Relaxed structures from a DFT study of an N vacancy near the interface of Al2O3 on Al0.25Ga0.75N(0001)

They can include metastable forms and reference structures, such as a clean host or a free molecule. Learned potentials proposed many of the starting structures, and made any amorphous part.

A periodic cell (Al142Ga112H8N149O158, charge +2, net moment 1 μB), relaxed in HSE06:
569
Lattice="11.037 11.47 0 -11.92 11.47 0 -0.3357 -0.4538 23.5157" pbc="T T T"
N -8.432 12.356 0.027
N 3.046 12.357 0.018
N 2.527 3.999 0.13
N -0.535 4.796 0.117
N -3.641 5.495 0.076
N 0.799 10.092 0.068
N 5.131 14.649 0.05
N -6.343 14.651 0.051
N 2.085 15.469 0.12
N -0.974 16.265 0.116
N -4.081 16.967 0.074
N 0.356 21.559 0.067
N 0.355 1.684 0.219
N 4.708 6.293 0.208
N -4.561 8.593 0.191
N 6.916 8.595 0.191
N -0.087 13.153 0.203
N -3.199 13.869 0.157
N 8.277 13.869 0.159
N 4.266 17.76 0.209
N 1.73 7.084 0.285
N -1.442 7.845 0.332
N -7.534 9.327 0.254
N 3.942 9.331 0.255
N -2.366 10.922 0.33
N 9.11 10.923 0.332
N -5.385 11.632 0.321
N 6.09 11.635 0.324
N 1.289 18.551 0.284
N -1.884 19.315 0.331
Ga -1.013 3.012 0.743
Ga -8.916 10.615 0.747
Al -6.741 12.929 0.715
Al 4.726 12.93 0.727
Ga -9.737 13.649 0.716
Ga 1.738 13.65 0.721
Ga -1.445 14.477 0.748
Ga -4.57 15.19 0.683
Ga 6.899 15.19 0.685
Ga 1.212 5.261 0.792
Ga -1.915 6.003 0.805
Ga -4.946 6.764 0.779
Al 3.483 7.578 0.844
Ga 2.562 10.627 0.756
Ga -0.525 11.342 0.805
Ga -7.595 15.939 0.757
Ga 3.873 15.933 0.765
Ga 0.776 16.722 0.801
Ga -2.351 17.469 0.805
Ga -5.383 18.236 0.777
Al 3.041 19.041 0.845
Ga -0.091 19.818 0.849
Ga -0.97 22.802 0.799
Ga 0.35 8.357 0.851
Ga -2.816 9.096 0.897
Ga 8.661 9.093 0.897
Al -5.816 9.834 0.858
Al 5.659 9.838 0.859
Al -3.637 12.189 0.879
Al 7.835 12.189 0.881
N -0.975 2.974 2.709
N 4.319 4.496 2.729
N -4.963 6.799 2.738
N 6.52 6.801 2.738
N 3.393 7.562 2.737
N -5.825 9.89 2.75
N 5.653 9.892 2.749
N -8.933 10.658 2.717
N 2.545 10.67 2.722
N -6.744 12.864 2.669
N 4.723 12.864 2.676
N -9.77 13.64 2.73
N 1.706 13.64 2.7
N -1.409 14.441 2.706
N -4.524 15.197 2.69
N 6.949 15.197 2.693
N 3.866 15.96 2.728
N 2.951 19.028 2.736
N 1.229 5.309 2.759
N -1.873 6.014 2.767
N 0.386 8.31 2.797
N -2.76 9.091 2.817
N 8.719 9.09 2.818
N -0.535 11.372 2.751
N 10.94 11.365 2.753
N -3.681 12.153 2.761
N 7.794 12.154 2.765
N 0.792 16.772 2.758
N -2.312 17.484 2.764
N -0.054 19.777 2.796
Ga 0.333 1.69 3.305
Ga 2.552 4.006 3.294
Ga 4.753 6.296 3.342
Ga -7.611 9.356 3.339
Ga 3.861 9.372 3.341
Al -5.413 11.648 3.33
Al 6.051 11.654 3.334
Al -8.459 12.379 3.284
Al 2.994 12.403 3.332
Ga -0.08 13.169 3.349
Ga -3.185 13.946 3.347
Ga -6.277 14.666 3.306
Ga 5.187 14.663 3.314
Ga 2.101 15.445 3.34
Ga 4.306 17.75 3.346
Ga -0.541 4.752 3.373
Ga -3.656 5.504 3.352
Al 1.676 7.055 3.368
Ga -1.417 7.809 3.376
Ga -4.529 8.576 3.4
Ga 6.946 8.582 3.398
Ga 0.804 10.121 3.392
Ga -2.316 10.889 3.387
Ga 9.15 10.886 3.387
Ga 8.277 13.947 3.35
Ga -0.974 16.216 3.375
Ga -4.09 16.974 3.35
Al 1.235 18.51 3.369
Ga -1.858 19.273 3.376
Ga 0.362 21.578 3.389
N -5.4 11.647 5.239
N 6.077 11.65 5.24
N -8.495 12.347 5.235
N 0.307 1.717 5.319
N -2.695 2.475 5.319
N 2.55 3.992 5.299
N -0.552 4.703 5.346
N -3.67 5.544 5.312
N -6.687 6.313 5.308
N 4.793 6.319 5.309
N 1.662 7.034 5.275
N -1.447 7.836 5.333
N -7.642 9.384 5.298
N 3.836 9.388 5.298
N -10.657 10.128 5.346
N 0.822 10.127 5.342
N -2.308 10.838 5.344
N 9.172 10.841 5.35
N 2.959 12.367 5.253
N -0.132 13.191 5.311
N -3.14 13.945 5.312
N -6.277 14.684 5.277
N 5.199 14.683 5.277
N 2.098 15.446 5.295
N -0.996 16.176 5.339
N -4.111 17.014 5.31
N 1.219 18.505 5.273
N -1.887 19.308 5.332
N -4.494 8.562 5.356
N 6.985 8.565 5.353
Ga 2.112 2.186 5.616
Al -0.985 2.965 5.94
Ga -4.075 3.737 5.908
Ga 4.343 4.518 5.87
Ga 1.207 5.267 5.934
Ga -1.883 6.031 5.917
Al -4.954 6.806 5.904
Al 6.535 6.81 5.899
Ga -8.053 7.572 5.906
Ga 3.427 7.589 5.906
Ga 0.34 8.335 5.927
Al -2.747 9.086 5.925
Al 8.73 9.08 5.92
Ga -5.846 9.863 5.904
Ga 5.628 9.87 5.907
Al -8.931 10.612 5.908
Al 2.546 10.635 5.919
Ga -3.628 12.15 5.915
Ga 7.835 12.15 5.918
Ga -6.723 12.903 5.88
Ga 4.727 12.9 5.895
Ga 1.651 13.662 5.94
Al -1.416 14.427 5.942
Ga -4.496 15.206 5.909
Ga 3.872 15.974 5.884
Ga 0.778 16.719 5.944
Ga -2.315 17.493 5.915
Ga -0.098 19.787 5.931
Ga -0.096 -0.099 5.952
Ga -0.533 11.392 5.956
N 4.293 4.509 7.819
N -4.95 6.811 7.795
N 6.543 6.811 7.791
N -2.73 9.1 7.825
N 8.751 9.089 7.821
N -8.923 10.605 7.819
N 2.563 10.609 7.822
N -6.766 12.928 7.84
N 4.715 12.917 7.849
N 3.822 15.967 7.827
N -0.061 -0.062 7.921
N -0.984 2.906 7.864
N -4.053 3.709 7.864
N 1.242 5.224 7.92
N -1.861 6.009 7.863
N -8.052 7.618 7.862
N 3.43 7.624 7.865
N 0.339 8.321 7.879
N -5.9 9.882 7.857
N 5.584 9.877 7.857
N -0.503 11.422 7.917
N -3.638 12.179 7.879
N 7.841 12.176 7.885
N 1.613 13.699 7.92
N -1.424 14.376 7.856
N -4.484 15.171 7.867
N 0.806 16.696 7.923
N -2.302 17.48 7.86
N -0.095 19.787 7.884
Ga -6.723 6.293 8.412
Ga 4.784 6.341 8.416
Ga -4.517 8.617 8.436
Ga 6.957 8.622 8.437
Ga -6.275 14.714 8.448
Ga 5.171 14.707 8.436
Al -2.778 2.458 8.46
Al 2.644 4.204 8.549
Ga -0.587 4.731 8.526
Ga -3.646 5.53 8.467
Ga 1.673 7.097 8.511
Ga -1.428 7.799 8.505
Al -7.612 9.349 8.467
Al 3.854 9.389 8.466
Ga 0.805 10.105 8.534
Ga -2.281 10.885 8.5
Ga 9.151 10.853 8.501
Ga -5.394 11.65 8.503
Ga 6.045 11.663 8.502
Ga 2.948 12.395 8.508
Al -0.112 13.161 8.542
Al -3.167 13.921 8.459
Al 2.126 15.439 8.477
Ga -1.013 16.186 8.504
Ga -4.072 16.994 8.468
Ga 1.234 18.515 8.506
Ga -1.863 19.254 8.506
Ga -10.678 10.074 8.554
Ga -8.394 12.268 8.567
Al 0.056 1.603 8.671
N -2.703 2.475 10.338
N -6.712 6.28 10.331
N 4.767 6.28 10.331
N -3.147 13.94 10.342
N 2.646 3.987 10.389
N -3.671 5.541 10.414
N -4.545 8.705 10.369
N 6.936 8.702 10.37
N -7.632 9.419 10.359
N 3.852 9.416 10.361
N -2.267 10.885 10.445
N 9.212 10.882 10.445
N -6.319 14.745 10.375
N 5.158 14.742 10.371
N 2.209 15.45 10.387
N -4.112 17.008 10.416
N 0.281 1.685 10.523
N -0.609 4.703 10.485
N 1.693 7.033 10.475
N -1.419 7.763 10.451
N -10.634 10.042 10.509
N 0.848 10.045 10.497
N -5.472 11.682 10.459
N 6.018 11.679 10.462
N -8.566 12.372 10.476
N 2.923 12.363 10.476
N -0.14 13.152 10.493
N -1.047 16.17 10.475
N 1.251 18.498 10.478
N -1.861 19.229 10.451
Ga -4.087 3.724 10.919
Ga 1.21 5.226 10.914
Ga -4.507 15.189 10.925
Ga 0.791 16.666 10.892
Al 4.406 4.572 11.009
Ga -4.981 6.871 10.961
Ga 6.508 6.872 10.966
Ga -7.986 7.592 10.973
Ga 3.497 7.608 10.977
Ga -2.736 9.112 11.006
Ga 8.741 9.098 11.009
Al -5.888 9.908 10.991
Al 5.589 9.912 10.992
Ga 4.675 12.987 11.028
Al -1.462 14.403 11.044
Al 3.937 16.032 10.988
Ga 2.072 2.239 11.083
Al -1.052 2.958 11.083
Al -8.934 10.582 11.127
Al 2.55 10.605 11.109
Ga -3.636 12.159 11.06
Ga 7.83 12.16 11.061
Ga -6.781 12.996 11.051
Ga 1.641 13.701 11.069
Ga -1.956 6.027 11.183
Ga 0.333 8.267 11.153
Ga -11.997 11.246 11.223
Ga -0.502 11.289 11.186
Ga -2.381 17.478 11.178
Ga -0.106 19.707 11.156
H -3.625 12.174 12.598
H 7.897 12.185 12.596
O 1.173 5 12.726
O -4.869 7.358 12.72
O 6.606 7.358 12.723
O -6.151 9.915 12.726
O 5.326 9.915 12.729
O -4.595 14.825 12.749
O 6.889 14.834 12.742
O 0.717 16.46 12.718
O -7.593 7.487 12.77
O 3.884 7.481 12.771
O -2.401 8.953 12.822
O -7.202 13.501 12.84
O 4.294 13.491 12.842
O -7.179 16.235 12.76
O 4.296 16.232 12.751
O -2.843 20.427 12.824
O -1.087 2.988 12.885
O -8.887 10.793 12.904
O 2.586 10.78 12.901
O -1.52 14.446 12.866
O 1.868 2.442 12.978
O -2.474 6.108 13.01
O 0.241 7.868 13.044
O -0.241 10.722 12.986
O 1.435 13.899 12.988
O -2.917 17.582 13.007
O -0.201 19.337 13.05
O -0.68 22.188 13.005
Al -3.313 7.646 13.565
Al -6.232 14.849 13.643
Al 5.246 14.849 13.631
Al -3.757 19.117 13.566
Al 0.488 3.596 13.693
Al -6.146 8.299 13.699
Al 5.33 8.306 13.701
Al 0.066 15.035 13.671
Al -2.751 2.849 13.775
Al 4.001 6.05 13.805
Al 0.844 6.38 13.803
Al -7.313 10.739 13.842
Al 4.155 10.744 13.842
Al -3.166 14.317 13.753
Al 3.561 17.515 13.796
Al 0.401 17.835 13.792
Al -0.898 9.191 13.956
Al -8.611 13.636 13.995
Al 2.882 13.626 13.985
Al -1.343 20.642 13.972
Al -10.339 11.146 14.211
Al 1.139 11.145 14.189
O -0.357 5.326 14.582
O -3.226 12.743 14.616
O 8.256 12.737 14.622
O -0.805 16.812 14.59
O 1.98 17.637 14.645
O 2.421 6.172 14.652
Al -2.141 5.702 14.806
O -4.502 8.564 14.753
O 6.976 8.566 14.755
O -6.374 11.883 14.812
O 5.113 11.872 14.817
O -7.768 14.993 14.848
O 3.725 14.984 14.847
Al -2.583 17.172 14.8
O -6.363 6.786 14.908
O 5.115 6.787 14.913
O -7.226 9.31 14.869
O 4.249 9.31 14.868
O -1.867 7.594 14.985
O 2.674 12.139 14.981
O -8.82 12.15 14.988
O -2.897 15.424 15.049
O -2.31 19.074 14.985
O 0.445 0.795 15.076
O -2.445 3.954 15.063
O 0.743 9.636 15.118
O -1.996 10.194 15.115
O 9.484 10.192 15.123
O 0.007 12.263 15.069
O -5.221 14.38 15.086
O 6.28 14.377 15.07
O 0.307 21.105 15.128
Al -1.746 11.916 15.261
Al 9.73 11.914 15.272
O 0.861 3.346 15.409
Al 6.614 12.545 15.44
Al -4.867 12.551 15.439
O 0.409 14.818 15.401
O -3.95 5.851 15.531
O -4.392 17.325 15.527
Al -3.464 9.543 15.844
Al 8.014 9.543 15.848
Al -4.959 7.24 16.01
Al 6.52 7.242 16.012
Al -3.973 4.139 16.189
Al -4.414 15.612 16.184
Al -0.112 4.74 16.337
Al -0.553 16.211 16.329
Al 2.367 6.353 16.424
O -4.203 11.01 16.406
O 7.28 11.011 16.415
Al -7.395 12.223 16.361
Al 4.085 12.221 16.358
Al 1.925 17.818 16.418
Al 0.555 1.93 16.568
Al -7.442 9.028 16.559
Al 4.036 9.032 16.56
Al 0.112 13.4 16.56
Al -7.567 15.327 16.594
Al 3.912 15.323 16.592
O -8.954 8.098 16.73
O 2.522 8.103 16.73
O -1.164 1.293 16.785
O -1.721 5.687 16.811
O 0.741 6.158 16.838
Al 0.989 9.103 16.772
O -1.607 12.763 16.776
O -2.167 17.159 16.812
O 0.303 17.623 16.848
Al 0.551 20.566 16.78
Al -1.826 7.467 16.914
Al -2.268 18.938 16.915
O -3.484 8.169 16.975
O -5.762 12.802 17.036
O 5.721 12.808 17.034
O -3.926 19.638 16.977
O -8.101 13.731 17.134
O 3.377 13.727 17.133
O -6.162 7.945 17.223
O 5.314 7.946 17.224
O -5.989 15.888 17.23
O 5.492 15.879 17.228
O 3.266 5.109 17.292
O -0.673 8.777 17.304
O -7.523 10.66 17.3
O 3.959 10.661 17.301
O 2.828 16.578 17.287
O -1.113 20.246 17.306
O -0.196 3.416 17.561
O -0.641 14.886 17.555
O -2.982 3.707 17.673
O -3.426 15.177 17.668
Al -4.752 11.754 17.933
Al 6.725 11.759 17.936
Al -1.866 2.387 17.961
O -10.404 12.798 18.008
O 1.071 12.8 18.003
Al -2.307 13.858 17.953
O -9.913 9.8 18.365
O 1.561 9.803 18.361
Al -2.398 5.246 18.566
O -3.429 12.574 18.648
Al -2.839 16.714 18.561
O 8.049 12.576 18.655
Al -8.663 13.7 18.811
Al 2.817 13.701 18.811
O -1.754 7.097 18.857
Al -6.412 7.583 18.946
Al 5.063 7.586 18.947
O -2.194 18.576 18.86
Al -1.194 9.223 18.974
Al -1.64 20.685 18.978
O -5.576 10.704 19.09
O 5.901 10.708 19.092
Al -10.398 11.381 19.106
Al 1.081 11.385 19.103
Al -6.034 16.018 19.051
Al 5.445 16.014 19.05
O 2.105 3.59 19.227
Al 2.923 5.22 19.249
O -2.794 10.018 19.222
O 8.683 10.018 19.227
Al -7.394 10.568 19.217
Al 4.082 10.569 19.218
O -0.634 10.932 19.185
O 1.663 15.062 19.22
Al 2.483 16.69 19.246
O -1.075 22.396 19.187
Al 0.277 3.361 19.345
O 4.644 5.921 19.306
O -7.739 8.731 19.268
O 3.736 8.732 19.266
Al -0.165 14.833 19.339
O 4.205 17.389 19.3
O 1.676 6.561 19.351
O 1.237 18.032 19.354
O -0.923 2.063 19.487
O -0.838 4.837 19.514
Al 1.938 8.366 19.526
O -8.523 11.994 19.477
O 2.952 11.994 19.473
O -1.368 13.537 19.482
O -7.139 14.665 19.53
O 4.341 14.663 19.529
O -1.28 16.311 19.504
Al 1.5 19.834 19.529
O -3.956 5.117 19.578
Al -2.076 11.867 19.569
Al 9.403 11.863 19.572
O -4.396 16.589 19.577
Al -0.19 6.574 19.7
Al -4.371 9.604 19.73
Al 7.105 9.607 19.732
Al -0.63 18.042 19.698
O -4.99 8.015 19.814
O 6.486 8.018 19.814
O 0.109 8.428 19.956
O -0.329 19.898 19.961
O -10.339 11.121 21.024
O 1.139 11.12 21.021
O 0.541 3.523 21.23
O 3.037 5.04 21.181
O -7.5 10.527 21.196
O 3.977 10.528 21.193
O -5.216 13.47 21.23
O 6.262 13.468 21.231
O 0.099 14.996 21.221
O 2.597 16.51 21.176
O -9.437 8.584 21.349
O 2.039 8.582 21.347
O -2.638 11.998 21.294
O 8.843 11.998 21.298
O -8.517 13.67 21.439
O 2.96 13.671 21.431
Al -6.702 14.327 21.407
Al 4.774 14.324 21.412
O -6.136 16.148 21.428
O 5.342 16.145 21.428
O -2.555 3.764 21.483
Al -3.899 5.042 21.513
O -0.671 6.288 21.463
O -4.249 9.672 21.502
O 7.226 9.674 21.503
Al -8.74 11.842 21.543
Al 2.736 11.844 21.547
O -2.996 15.236 21.481
Al -4.338 16.514 21.512
O -1.115 17.757 21.461
O -3.469 6.838 21.612
O -6.662 7.554 21.603
O 4.814 7.557 21.604
O -1.46 9.195 21.631
Al 0.469 9.517 21.63
O -3.913 18.311 21.612
O -1.904 20.665 21.633
Al 0.026 20.983 21.626
Al -0.897 4.465 21.703
Al 1.793 15.024 21.748
Al -1.336 15.933 21.709
Al 2.235 3.554 21.75
Al -4.861 7.989 21.756
Al 6.615 7.992 21.757
Al -3.597 13.508 21.774
Al 7.878 13.507 21.774
Al 4.462 5.813 21.851
Al -7.813 8.917 21.899
Al 3.661 8.921 21.901
Al 4.02 17.279 21.854
Al -1.859 7.459 22.019
Al -2.737 10.393 22.025
Al 8.739 10.392 22.025
Al -2.302 18.927 22.017
H 0.015 1.21 22.715
H -0.429 12.678 22.699
H 1.365 6.659 22.781
H -5.687 11.153 22.812
H 5.782 11.162 22.815
H 0.923 18.121 22.781
